Relaxed point defects in LaAlO3 (R-3c)

Each is one defect in a periodic cell, named by the atoms that it adds and removes. Nearby atoms may have rearranged, and its site needn't be the most stable one. Unless it was free, the lattice is the bulk crystal's, which may come from another functional.

One interstitial Cu atom (Al16CuLa16O48, charge +1), loosely relaxed in r2SCAN:
81
Lattice="-5.3686 3.0996 8.7403 -5.3686 -3.0996 -8.7403 0 -6.1991 8.7403" pbc="T T T"
La -5.37 -3.092 -5.473
Al -5.375 -6.196 -4.315
O -6.662 -2.4 -3.436
O -4.014 -2.339 -3.287
O -5.275 -4.697 -3.203
Al -5.42 -3.118 -2.211
La -3.053 -1.321 -1.367
O -6.803 -3.83 -1.169
O -5.502 -1.474 -1.207
La -5.371 -6.214 -1.094
La -8.083 -1.546 -1.098
O -4.108 -3.781 -0.983
Al -8.019 -4.669 -0.021
Al -2.704 -4.675 -0.013
O -6.624 -5.491 0.934
O -3.962 -0.819 0.914
O -9.322 -0.864 0.964
O -5.246 -7.776 1.117
La -5.353 -3.097 1.077
O -3.957 -5.429 1.163
O -7.935 -3.165 1.193
O -2.627 -3.176 1.188
O -6.629 -0.813 1.156
O -1.269 -0.692 1.234
Al -5.368 -6.2 2.152
Al -8.01 -1.522 2.195
Al -2.694 -1.537 2.185
O -6.797 -6.957 3.183
O -5.501 -4.612 3.221
O -4.113 -2.304 3.161
O -2.831 0.027 3.223
O -8.162 0.053 3.19
La -7.996 -4.688 3.344
La -2.684 -4.647 3.26
O -9.421 -2.299 3.273
La -5.367 -0.004 3.274
O -4.115 -6.908 3.373
O -1.401 -2.278 3.403
O -6.773 -2.242 3.419
Al -5.36 -3.071 4.357
Al -2.704 1.531 4.361
O -9.32 -3.935 5.346
O -3.948 -3.905 5.292
O -6.664 0.728 5.319
O -2.618 -6.194 5.442
La -5.442 -6.15 5.375
La -2.695 -1.535 5.44
O -7.936 -6.227 5.5
O -6.636 -3.88 5.545
O -1.267 -3.89 5.549
O -5.217 -1.567 5.487
La -8.07 -1.548 5.455
O -3.953 0.765 5.548
Al -2.699 -4.586 6.524
Al -5.361 -0.009 6.52
Al -8.073 -4.643 6.571
O -4.164 -5.366 7.511
O -6.787 -0.897 7.47
O -5.446 1.629 7.528
O -9.494 -5.419 7.552
O -8.209 -3.078 7.612
La -5.383 -3.073 7.643
O -2.815 -3.047 7.58
O -6.824 -5.355 7.792
O -1.465 -5.368 7.762
O -4.106 -0.712 7.806
Al -5.425 -6.167 8.744
Al -0.007 -6.185 8.735
Cu -6.725 0.733 8.694
O -6.619 -2.375 9.707
La -2.687 -4.664 9.828
La -8.072 -4.638 9.821
O -5.255 -4.689 9.878
O -3.915 -2.366 9.946
La -5.016 -0.188 10.102
Al -5.371 -3.149 10.934
O -6.797 -3.852 11.919
O -5.448 -1.543 12.016
O -4.112 -3.835 12.16
Al -8.06 -4.647 13.042
La -5.383 -3.098 14.194

One interstitial Cu atom (Al16CuLa16O48, charge +3), loosely relaxed in r2SCAN:
81
Lattice="-5.3686 3.0996 8.7403 -5.3686 -3.0996 -8.7403 0 -6.1991 8.7403" pbc="T T T"
La -5.354 -3.106 -5.468
O -5.284 -4.598 -3.321
O -4.075 -2.178 -3.269
O -6.78 -2.34 -3.174
Al -5.399 -3.117 -2.235
La -2.282 -1.288 -1.42
La -5.377 -6.218 -1.1
O -3.951 -3.777 -1.118
La -8.096 -1.554 -1.088
O -6.629 -4.01 -1.05
O -5.382 -1.628 -0.988
Cu -4.028 -2.327 -0.001
O -5.319 -7.69 1.014
O -2.673 -3.024 0.984
O -1.423 -0.645 1.045
O -4.137 -5.285 1.097
O -8.095 -3.07 1.055
O -4.105 -0.876 1.115
O -6.786 -0.677 1.096
O -6.848 -5.479 1.215
O -9.479 -0.787 1.177
La -5.768 -3.362 1.415
Al -5.371 -6.26 2.206
Al -8.104 -1.519 2.203
Al -2.656 -1.536 2.231
O -3.952 -6.939 3.203
O -1.274 -2.314 3.169
O -6.627 -7.148 3.29
La -2.689 -4.663 3.293
O -3.979 -2.476 3.267
O -9.353 -2.434 3.294
O -6.709 -2.294 3.29
O -2.771 -0.054 3.317
O -8.131 -0.043 3.34
La -5.396 0.003 3.302
La -8.161 -4.683 3.352
O -5.486 -4.722 3.381
Al -5.367 -3.103 4.431
Al -0.013 -3.087 4.371
Al -2.673 1.534 4.367
La -5.37 -6.191 5.445
O -8.004 -6.147 5.387
O -2.571 -6.128 5.355
O -1.431 -3.703 5.445
La -8.027 -1.555 5.435
O -5.292 -1.511 5.398
O -6.712 0.741 5.447
O -4.07 0.881 5.443
O -9.471 -3.911 5.53
O -4.103 -3.914 5.535
O -6.783 -3.743 5.499
La -2.705 -1.544 5.466
Al -2.684 -4.593 6.532
Al -5.318 -0.033 6.534
Al -8.042 -4.645 6.57
O -1.205 -5.371 7.523
O -3.917 -5.569 7.639
O -6.62 -5.428 7.563
La -5.364 -3.094 7.635
O -6.636 -0.873 7.642
O -3.944 -0.766 7.561
O -9.28 -5.535 7.676
O -2.735 -3.161 7.724
O -8.134 -3.125 7.709
O -5.324 1.517 7.684
Al -5.397 -6.145 8.735
Al -8.026 -1.606 8.742
Al -2.736 -1.583 8.718
Al -10.686 -6.167 8.759
La -8.055 -4.659 9.843
O -5.288 -4.626 9.768
La -2.68 -4.638 9.833
O -4.139 -2.216 9.804
La -5.32 0.002 9.826
O -6.801 -2.321 9.914
Al -5.38 -3.107 10.907
O -3.952 -3.839 11.949
O -6.64 -4.007 11.979
O -5.42 -1.606 12.091
Al -8.055 -4.649 13.048
La -5.262 -3.065 14.131

One interstitial Cu atom (Al16CuLa16O48, atomic moments summing to 0.7 μB), loosely relaxed in r2SCAN:
81
Lattice="-5.3686 3.0996 8.7403 -5.3686 -3.0996 -8.7403 0 -6.1991 8.7403" pbc="T T T"
La -5.375 -3.097 -5.479
Al -5.368 -6.199 -4.323
O -6.71 -2.443 -3.403
O -4.056 -2.366 -3.355
O -5.287 -4.715 -3.196
Al -5.432 -3.133 -2.215
La -3.113 -1.311 -1.42
O -5.53 -1.486 -1.191
La -5.36 -6.205 -1.093
O -6.771 -3.847 -1.131
La -8.086 -1.547 -1.098
O -4.09 -3.771 -1.015
Cu -1.405 -2.29 -0.059
Al -5.37 -9.281 -0.013
Al -8.018 -4.672 -0.016
Al -2.702 -4.659 -0.011
O -6.654 -5.516 0.963
O -9.355 -0.882 0.993
O -4.007 -0.839 0.955
O -5.278 -7.797 1.138
O -3.991 -5.458 1.095
La -5.348 -3.09 1.076
O -6.672 -0.806 1.127
O -7.946 -3.179 1.203
O -2.684 -3.206 1.232
O -1.297 -0.705 1.191
Al -5.362 -6.205 2.151
Al -8.015 -1.532 2.197
Al -2.703 -1.543 2.186
O -6.755 -6.959 3.23
O -5.447 -4.592 3.188
O -4.083 -2.27 3.233
O -2.798 0.045 3.195
O -8.14 0.051 3.176
O -4.057 -6.899 3.313
La -2.688 -4.652 3.266
O -9.401 -2.309 3.291
La -5.364 -0.004 3.279
La -7.979 -4.699 3.354
O -1.368 -2.26 3.373
O -6.741 -2.231 3.395
Al -5.359 -3.075 4.363
Al -2.7 1.525 4.365
O -3.97 -3.897 5.33
O -6.702 0.717 5.346
La -5.41 -6.171 5.401
O -2.615 -6.171 5.409
O -9.35 -3.957 5.376
La -2.7 -1.546 5.437
O -7.979 -6.259 5.541
O -6.667 -3.891 5.502
O -1.292 -3.877 5.509
O -5.269 -1.585 5.521
La -8.06 -1.542 5.465
O -3.99 0.724 5.482
Al -2.69 -4.578 6.525
Al -5.368 0 6.53
Al -8.066 -4.644 6.574
O -6.757 -0.852 7.537
O -5.361 1.656 7.495
O -9.45 -5.38 7.621
O -4.132 -5.324 7.582
La -5.385 -3.082 7.641
O -8.161 -3.047 7.579
O -2.785 -3.032 7.566
O -1.419 -5.347 7.725
O -6.792 -5.327 7.782
O -4.074 -0.696 7.781
Al -5.429 -6.165 8.758
O -6.647 -2.388 9.734
La -2.685 -4.67 9.818
La -8.076 -4.635 9.82
O -5.278 -4.701 9.907
O -3.946 -2.373 9.903
La -5.04 -0.184 10.077
Al -5.364 -3.148 10.936
O -6.751 -3.865 11.953
O -5.431 -1.539 12.004
O -4.073 -3.82 12.136
Al -8.057 -4.651 13.028
La -5.381 -3.096 14.198

One interstitial Cu atom (Al16CuLa16O48, charge +2, atomic moments summing to 0.9 μB), loosely relaxed in r2SCAN:
81
Lattice="-5.3686 3.0996 8.7403 -5.3686 -3.0996 -8.7403 0 -6.1991 8.7403" pbc="T T T"
La -5.36 -3.104 -5.464
O -5.305 -4.584 -3.342
O -4.081 -2.169 -3.274
O -6.787 -2.354 -3.183
Al -5.39 -3.11 -2.216
La -2.302 -1.309 -1.402
O -3.944 -3.824 -1.157
La -5.372 -6.193 -1.09
La -8.056 -1.554 -1.093
O -6.631 -4.02 -1.048
O -5.444 -1.605 -1.019
Cu -4.027 -2.326 -0.002
O -5.321 -7.68 1.002
O -8.072 -3.06 1.045
O -2.61 -3.047 1.017
O -1.425 -0.631 1.043
O -4.147 -5.271 1.099
O -6.802 -0.662 1.099
O -6.865 -5.486 1.225
O -9.488 -0.789 1.185
O -4.111 -0.829 1.155
La -5.755 -3.351 1.398
Al -5.376 -6.257 2.207
Al -8.107 -1.518 2.205
Al -2.663 -1.543 2.212
O -3.945 -6.936 3.193
O -1.266 -2.297 3.179
O -6.619 -7.155 3.294
La -8.149 -4.69 3.347
La -2.693 -4.645 3.269
O -9.344 -2.45 3.294
O -3.974 -2.482 3.271
O -6.702 -2.293 3.276
O -2.749 -0.068 3.339
La -5.38 -0.001 3.287
O -5.484 -4.725 3.388
O -8.13 -0.05 3.352
Al -5.369 -3.105 4.43
Al -0.016 -3.08 4.372
Al -2.67 1.528 4.365
O -7.997 -6.144 5.384
O -2.57 -6.127 5.351
O -1.434 -3.698 5.443
O -5.292 -1.504 5.385
O -4.077 0.895 5.444
La -5.36 -6.209 5.467
O -9.478 -3.905 5.543
O -4.11 -3.916 5.545
O -6.793 -3.729 5.495
La -8.045 -1.544 5.454
La -2.69 -1.547 5.461
O -6.721 0.741 5.462
Al -2.679 -4.595 6.531
Al -5.315 -0.034 6.532
Al -8.039 -4.642 6.576
O -1.189 -5.367 7.511
O -3.905 -5.582 7.639
O -6.613 -5.408 7.561
La -5.365 -3.099 7.642
O -6.62 -0.892 7.638
O -3.934 -0.764 7.553
O -9.274 -5.553 7.671
O -2.734 -3.172 7.735
O -8.118 -3.143 7.732
O -5.351 1.509 7.692
Al -5.39 -6.167 8.736
Al -8.033 -1.585 8.742
Al -2.738 -1.587 8.72
Al -10.684 -6.165 8.758
O -5.305 -4.608 9.745
La -8.057 -4.651 9.839
La -2.686 -4.653 9.83
O -4.15 -2.197 9.806
La -5.366 0.001 9.829
O -6.809 -2.343 9.916
Al -5.384 -3.11 10.902
O -3.945 -3.847 11.934
O -6.632 -4.021 11.982
O -5.426 -1.607 12.094
Al -8.054 -4.648 13.048
La -5.272 -3.068 14.125

One interstitial Ni atom (Al16La16NiO48, charge +2), loosely relaxed in r2SCAN:
81
Lattice="-5.3686 3.0996 8.7403 -5.3686 -3.0996 -8.7403 0 -6.1991 8.7403" pbc="T T T"
La -5.371 -3.108 -5.473
O -5.288 -4.584 -3.348
O -4.083 -2.168 -3.276
O -6.785 -2.339 -3.194
Al -5.397 -3.109 -2.225
La -2.332 -1.311 -1.4
La -5.379 -6.199 -1.111
O -6.647 -4.02 -1.073
O -3.957 -3.791 -1.138
La -8.073 -1.554 -1.099
O -5.423 -1.623 -1.002
Ni -4.038 -2.324 -0.011
O -5.316 -7.678 0.99
O -8.098 -3.053 1.033
O -2.65 -3.024 0.977
O -4.137 -5.279 1.1
O -4.115 -0.859 1.119
O -6.797 -0.655 1.101
O -1.426 -0.624 1.05
O -6.854 -5.478 1.2
O -9.488 -0.782 1.17
La -5.741 -3.333 1.377
Al -5.38 -6.252 2.194
Al -8.111 -1.515 2.196
Al -2.673 -1.541 2.203
O -3.961 -6.94 3.192
O -1.28 -2.306 3.168
O -6.636 -7.153 3.27
La -8.156 -4.684 3.334
La -2.697 -4.649 3.266
O -3.986 -2.481 3.255
O -9.36 -2.449 3.27
O -6.715 -2.287 3.278
O -2.781 -0.064 3.325
O -8.146 -0.046 3.347
La -5.391 0.002 3.281
O -5.497 -4.728 3.381
Al -5.377 -3.104 4.415
Al -0.02 -3.082 4.362
Al -2.68 1.535 4.355
O -2.572 -6.118 5.339
O -7.994 -6.136 5.366
O -1.434 -3.696 5.445
La -8.051 -1.545 5.44
O -5.289 -1.501 5.373
O -6.721 0.741 5.441
O -4.073 0.899 5.449
La -5.366 -6.2 5.452
O -9.478 -3.905 5.522
O -4.112 -3.907 5.529
O -6.79 -3.726 5.499
La -2.693 -1.542 5.45
Al -2.688 -4.594 6.524
Al -5.325 -0.03 6.522
Al -8.051 -4.642 6.561
O -1.211 -5.369 7.512
O -3.952 -0.768 7.549
O -3.93 -5.566 7.619
O -6.63 -5.417 7.555
La -5.374 -3.097 7.638
O -6.642 -0.891 7.612
O -9.29 -5.555 7.651
O -2.752 -3.165 7.727
O -8.143 -3.136 7.716
O -5.342 1.506 7.688
Al -10.697 -6.167 8.746
Al -5.394 -6.163 8.723
Al -8.042 -1.584 8.733
Al -2.741 -1.578 8.715
O -5.295 -4.614 9.745
La -8.066 -4.649 9.823
La -2.691 -4.646 9.82
O -4.146 -2.195 9.81
La -5.368 0.006 9.813
O -6.806 -2.33 9.9
Al -5.389 -3.107 10.898
O -3.959 -3.845 11.932
O -6.65 -4.02 11.961
O -5.437 -1.609 12.089
Al -8.061 -4.643 13.045
La -5.274 -3.066 14.121

One interstitial Ni atom (Al16La16NiO48, charge +4, atomic moments summing to 1.8 μB), loosely relaxed in r2SCAN:
81
Lattice="-5.3686 3.0996 8.7403 -5.3686 -3.0996 -8.7403 0 -6.1991 8.7403" pbc="T T T"
La -5.364 -3.106 -5.467
Al -8.038 -1.57 -4.373
O -5.313 -4.602 -3.322
O -4.075 -2.199 -3.271
O -6.774 -2.331 -3.172
Al -5.397 -3.125 -2.23
La -2.295 -1.299 -1.41
La -5.382 -6.221 -1.095
O -3.964 -3.784 -1.107
La -8.085 -1.545 -1.099
O -6.638 -3.972 -1.039
O -5.339 -1.62 -0.997
Ni -4.027 -2.325 -0.002
O -5.336 -7.702 1.025
O -2.716 -3.033 0.993
O -1.417 -0.68 1.035
O -4.124 -5.307 1.095
O -8.099 -3.075 1.061
O -4.092 -0.868 1.104
O -6.777 -0.716 1.075
O -6.847 -5.486 1.209
O -9.472 -0.782 1.173
La -5.759 -3.354 1.408
Al -5.376 -6.259 2.205
Al -8.103 -1.528 2.204
Al -2.657 -1.528 2.227
O -3.958 -6.951 3.203
O -1.28 -2.322 3.168
O -6.629 -7.128 3.302
La -8.15 -4.691 3.348
La -2.675 -4.664 3.301
O -3.979 -2.453 3.268
O -9.356 -2.418 3.3
O -6.711 -2.297 3.289
O -2.74 -0.051 3.318
O -8.109 -0.033 3.326
La -5.384 0.008 3.299
O -5.459 -4.72 3.38
Al -5.373 -3.105 4.427
Al -0.016 -3.083 4.369
O -8.021 -6.152 5.393
La -5.378 -6.187 5.437
O -2.595 -6.131 5.358
O -1.426 -3.724 5.436
La -8.039 -1.559 5.439
O -5.314 -1.52 5.413
O -6.711 0.746 5.448
O -4.065 0.863 5.438
O -9.466 -3.9 5.532
O -4.096 -3.901 5.535
O -6.777 -3.766 5.492
La -2.691 -1.547 5.464
Al -2.678 -4.593 6.533
Al -5.32 -0.025 6.533
Al -8.039 -4.646 6.574
O -1.206 -5.365 7.528
O -3.928 -5.546 7.643
O -6.622 -5.438 7.563
La -5.364 -3.1 7.645
O -3.951 -0.771 7.565
O -9.286 -5.521 7.678
O -8.104 -3.123 7.703
O -2.718 -3.15 7.712
O -6.646 -0.835 7.663
O -5.322 1.523 7.675
Al -5.386 -6.146 8.738
Al -8.036 -1.606 8.74
Al -2.735 -1.584 8.725
Al -10.688 -6.167 8.753
La -8.059 -4.652 9.833
O -5.318 -4.628 9.774
La -2.674 -4.629 9.833
O -4.136 -2.23 9.801
La -5.336 -0.006 9.835
O -6.8 -2.313 9.913
Al -5.383 -3.105 10.904
O -3.957 -3.853 11.946
O -6.647 -3.985 11.985
O -5.402 -1.601 12.086
Al -8.05 -4.647 13.051
La -5.273 -3.063 14.129

One interstitial Ni atom (Al16La16NiO48), loosely relaxed in r2SCAN:
81
Lattice="-5.3686 3.0996 8.7403 -5.3686 -3.0996 -8.7403 0 -6.1991 8.7403" pbc="T T T"
La -5.369 -3.092 -5.442
Al -5.379 -6.175 -4.362
O -5.218 -4.643 -3.253
O -6.784 -2.484 -3.314
O -4.082 -2.184 -3.293
Al -5.371 -3.071 -2.173
La -2.46 -1.362 -1.355
O -3.942 -3.836 -1.158
O -5.655 -1.447 -1.237
La -5.366 -6.173 -1.09
O -6.648 -3.977 -1.06
La -8.074 -1.548 -1.11
Al -5.378 -0.019 -0.024
Ni -3.806 -2.425 0.169
O -5.276 -7.723 1.052
O -6.817 -5.507 1.138
O -4.11 -5.313 1.091
O -8.059 -3.096 1.091
O -9.475 -0.839 1.126
O -6.793 -0.692 1.086
O -1.408 -0.666 1.083
O -4.101 -0.795 1.163
La -5.669 -3.241 1.268
O -2.359 -3.242 1.278
Al -5.375 -6.227 2.188
Al -8.099 -1.526 2.2
Al -2.654 -1.546 2.227
O -3.96 -6.882 3.241
O -6.647 -7.109 3.272
La -8.102 -4.664 3.312
O -5.514 -4.678 3.322
La -2.7 -4.649 3.267
O -9.346 -2.432 3.294
O -3.965 -2.441 3.29
O -6.684 -2.236 3.286
O -1.264 -2.143 3.336
O -8.175 -0.01 3.29
La -5.369 -0.016 3.262
O -2.825 0.006 3.276
Al -5.37 -3.097 4.401
Al -2.678 1.534 4.362
O -2.538 -6.151 5.384
O -9.465 -4.002 5.45
O -5.256 -1.536 5.437
O -6.751 0.682 5.443
O -4.086 0.893 5.448
O -7.919 -6.197 5.458
La -5.381 -6.2 5.465
O -4.098 -3.964 5.48
O -6.784 -3.751 5.476
O -1.407 -3.729 5.467
La -8.055 -1.537 5.475
La -2.681 -1.54 5.458
Al -2.683 -4.604 6.533
Al -5.342 -0.023 6.542
Al -8.05 -4.64 6.566
O -9.323 -5.534 7.645
O -3.956 -5.533 7.62
O -1.259 -5.34 7.594
O -8.208 -3.103 7.637
O -3.948 -0.704 7.601
O -6.655 -5.258 7.674
La -5.367 -3.113 7.657
O -2.789 -3.122 7.672
O -6.629 -0.896 7.651
O -5.407 1.537 7.652
Al -10.719 -6.184 8.748
Al -8.025 -1.595 8.75
Al -2.728 -1.576 8.724
La -8.058 -4.667 9.813
O -5.22 -4.669 9.828
La -2.697 -4.677 9.825
O -6.782 -2.534 9.794
O -4.121 -2.227 9.815
La -5.345 0.007 9.825
Al -5.383 -3.12 10.901
O -6.636 -4.01 11.996
O -3.96 -3.748 12.017
O -5.516 -1.549 12.009
Al -8.054 -4.648 13.051
La -5.322 -3.083 14.155

One interstitial Ni atom (Al16La16NiO48, charge +1, atomic moments summing to 1 μB), loosely relaxed in r2SCAN:
81
Lattice="-5.3686 3.0996 8.7403 -5.3686 -3.0996 -8.7403 0 -6.1991 8.7403" pbc="T T T"
La -5.379 -3.106 -5.468
O -5.316 -4.577 -3.371
O -4.089 -2.165 -3.28
O -6.796 -2.355 -3.207
Al -5.389 -3.103 -2.213
La -2.361 -1.343 -1.368
O -3.956 -3.888 -1.206
La -5.371 -6.184 -1.1
O -6.645 -4.024 -1.077
La -8.055 -1.554 -1.104
O -5.501 -1.579 -1.059
Ni -4.035 -2.323 -0.013
O -5.32 -7.672 0.985
O -2.569 -3.066 1.033
O -8.07 -3.047 1.02
O -4.142 -5.274 1.098
O -6.809 -0.646 1.097
O -1.425 -0.621 1.053
O -6.858 -5.471 1.206
O -9.495 -0.781 1.178
O -4.115 -0.761 1.183
La -5.706 -3.305 1.345
Al -5.383 -6.244 2.193
Al -8.109 -1.52 2.194
Al -2.68 -1.545 2.189
O -3.955 -6.938 3.186
La -2.701 -4.637 3.247
O -1.272 -2.293 3.181
O -6.634 -7.149 3.27
La -8.139 -4.676 3.322
O -9.349 -2.461 3.274
O -3.98 -2.484 3.257
O -6.703 -2.291 3.258
O -2.755 -0.071 3.347
La -5.383 -0.009 3.267
O -5.49 -4.722 3.378
O -8.147 -0.053 3.351
Al -5.377 -3.102 4.413
Al -0.021 -3.08 4.362
Al -2.679 1.532 4.355
O -2.58 -6.124 5.34
O -7.998 -6.133 5.362
O -1.436 -3.698 5.445
La -8.056 -1.537 5.449
O -5.289 -1.495 5.367
La -2.691 -1.542 5.444
O -4.087 0.913 5.445
La -5.371 -6.21 5.469
O -9.484 -3.899 5.535
O -4.115 -3.911 5.534
O -6.799 -3.72 5.486
O -6.732 0.744 5.459
Al -2.685 -4.602 6.525
Al -5.327 -0.028 6.525
Al -8.048 -4.64 6.564
O -1.21 -5.376 7.512
O -3.943 -0.767 7.542
O -9.291 -5.562 7.647
O -3.925 -5.574 7.621
O -6.627 -5.394 7.554
La -5.378 -3.102 7.637
O -6.629 -0.902 7.619
O -8.125 -3.159 7.735
O -2.748 -3.174 7.733
O -5.367 1.499 7.699
Al -10.699 -6.168 8.744
Al -5.39 -6.177 8.726
Al -8.047 -1.569 8.731
Al -2.737 -1.579 8.715
O -5.313 -4.588 9.723
La -2.7 -4.661 9.817
La -8.059 -4.645 9.823
O -4.145 -2.185 9.813
La -5.382 0.006 9.821
O -6.808 -2.351 9.903
Al -5.39 -3.107 10.895
O -3.955 -3.849 11.925
O -6.64 -4.024 11.973
O -5.441 -1.614 12.095
Al -8.06 -4.646 13.047
La -5.299 -3.07 14.137

One interstitial Ni atom (Al16La16NiO48, charge +3, atomic moments summing to 0.9 μB), relaxed in r2SCAN:
81
Lattice="-5.3686 3.0996 8.7403 -5.3686 -3.0996 -8.7403 0 -6.1991 8.7403" pbc="T T T"
La -5.372 -3.106 -5.481
O -5.302 -4.591 -3.343
O -4.084 -2.179 -3.278
O -6.78 -2.329 -3.182
Al -5.4 -3.124 -2.237
La -2.311 -1.295 -1.42
La -5.386 -6.211 -1.106
O -6.643 -3.991 -1.062
O -3.96 -3.793 -1.132
La -8.097 -1.547 -1.107
O -5.357 -1.626 -0.991
Ni -4.034 -2.324 -0.012
O -5.324 -7.69 1.003
O -8.104 -3.067 1.042
O -2.711 -3.021 0.968
O -1.427 -0.655 1.039
O -4.13 -5.293 1.098
O -4.108 -0.855 1.109
O -6.787 -0.692 1.077
O -6.849 -5.479 1.197
O -9.48 -0.781 1.165
La -5.756 -3.351 1.397
Al -5.381 -6.256 2.197
Al -8.113 -1.527 2.194
Al -2.669 -1.523 2.214
O -3.965 -6.944 3.197
O -1.288 -2.318 3.158
O -6.639 -7.144 3.275
La -8.167 -4.685 3.336
La -2.683 -4.664 3.285
O -3.985 -2.469 3.254
O -9.364 -2.43 3.281
O -6.717 -2.29 3.284
O -2.767 -0.056 3.32
O -8.134 -0.038 3.326
La -5.392 0.008 3.285
O -5.49 -4.723 3.375
Al -5.38 -3.105 4.421
Al -0.022 -3.083 4.359
Al -2.679 1.535 4.358
O -2.58 -6.124 5.342
La -5.387 -6.183 5.432
O -8.011 -6.141 5.372
O -1.431 -3.702 5.441
La -8.046 -1.557 5.432
O -5.303 -1.509 5.392
O -6.719 0.742 5.433
O -4.073 0.882 5.437
O -9.474 -3.899 5.522
O -4.104 -3.904 5.521
O -6.784 -3.742 5.496
La -2.698 -1.542 5.459
Al -2.688 -4.59 6.522
Al -5.324 -0.021 6.524
Al -8.048 -4.644 6.561
O -1.219 -5.367 7.52
O -3.937 -5.554 7.619
O -6.632 -5.434 7.556
La -5.368 -3.096 7.634
O -6.65 -0.856 7.64
O -3.957 -0.767 7.554
O -9.295 -5.533 7.656
O -2.744 -3.156 7.714
O -8.13 -3.132 7.705
O -5.333 1.519 7.677
Al -10.695 -6.168 8.745
Al -5.389 -6.14 8.728
Al -8.048 -1.606 8.73
Al -2.742 -1.579 8.713
La -8.067 -4.651 9.823
O -5.309 -4.615 9.753
La -2.685 -4.634 9.824
O -4.142 -2.214 9.802
La -5.339 -0.001 9.825
O -6.806 -2.313 9.901
Al -5.39 -3.103 10.897
O -3.965 -3.848 11.937
O -6.654 -4.005 11.961
O -5.428 -1.606 12.085
Al -8.056 -4.643 13.038
La -5.274 -3.061 14.122

One interstitial Na atom (Al16La16NaO48, charge +1), loosely relaxed in r2SCAN:
81
Lattice="-5.3686 3.0996 8.7403 -5.3686 -3.0996 -8.7403 0 -6.1991 8.7403" pbc="T T T"
La -5.383 -3.113 -5.45
O -5.323 -4.581 -3.36
O -4.092 -2.15 -3.284
O -6.803 -2.383 -3.205
Al -5.379 -3.1 -2.203
La -2.329 -1.341 -1.375
O -3.911 -3.916 -1.26
La -5.346 -6.169 -1.095
La -8.035 -1.553 -1.102
O -5.552 -1.553 -1.092
O -6.614 -4.029 -1.035
Na -4.046 -2.348 0.014
O -5.301 -7.661 0.99
O -8.057 -3.056 1.046
O -4.167 -5.219 1.095
O -2.474 -3.083 1.065
O -6.813 -0.654 1.105
O -1.424 -0.61 1.052
O -6.867 -5.469 1.23
O -9.498 -0.791 1.184
O -4.117 -0.725 1.233
La -5.764 -3.324 1.396
Al -5.38 -6.243 2.205
Al -8.116 -1.513 2.206
Al -2.67 -1.549 2.193
O -3.931 -6.909 3.181
La -2.684 -4.63 3.245
O -1.261 -2.275 3.208
O -6.615 -7.158 3.288
La -8.149 -4.687 3.341
O -9.343 -2.454 3.291
O -3.979 -2.503 3.253
O -6.699 -2.292 3.264
La -5.362 -0.007 3.271
O -5.505 -4.714 3.381
O -2.741 -0.076 3.362
O -8.145 -0.045 3.353
Al -5.369 -3.109 4.43
Al -0.017 -3.076 4.372
Al -2.67 1.523 4.365
O -7.984 -6.141 5.379
O -2.557 -6.141 5.363
O -1.428 -3.708 5.45
O -5.27 -1.501 5.373
La -2.665 -1.544 5.447
O -4.092 0.915 5.443
La -5.37 -6.218 5.489
O -9.476 -3.904 5.542
O -4.11 -3.931 5.542
O -6.795 -3.717 5.498
La -8.058 -1.542 5.46
O -6.742 0.733 5.489
Al -2.671 -4.609 6.531
Al -5.311 -0.038 6.532
Al -8.038 -4.64 6.58
O -1.199 -5.389 7.515
O -3.912 -0.752 7.543
O -3.897 -5.603 7.636
O -6.614 -5.371 7.57
O -6.592 -0.925 7.632
O -9.281 -5.569 7.656
O -2.741 -3.179 7.736
La -5.375 -3.112 7.653
O -5.383 1.498 7.7
O -8.12 -3.168 7.755
Al -5.386 -6.19 8.738
Al -8.029 -1.562 8.735
Al -2.735 -1.588 8.722
Al -10.689 -6.163 8.753
O -5.312 -4.588 9.727
La -2.705 -4.672 9.828
La -8.04 -4.647 9.825
O -4.153 -2.187 9.806
La -5.383 -0.001 9.837
O -6.819 -2.386 9.918
Al -5.386 -3.113 10.899
O -3.937 -3.845 11.928
O -6.617 -4.034 11.994
O -5.432 -1.608 12.093
Al -8.053 -4.642 13.05
La -5.288 -3.072 14.139
